Relaxed structures: AuGa2 with Cu on 1 of 7 Au sites

The cell and atoms relaxed within their starting symmetry. The learned potential PET-MAD chose the sites of any additives.

The crystal (Au6CuGa14), relaxed in r2SCAN:
{"group": "R-3", "cell": {"a": 11.31, "c": 10.504}, "sites": [["Au", "18f", 0.0494, 0.8106, 0.1694], ["Cu", "3b", 0, 0, 0.5], ["Ga", "6c", 0, 0, 0.2616], ["Ga", "18f", 0.0443, 0.8173, 0.4208], ["Ga", "18f", 0.0485, 0.8103, 0.9181]]}
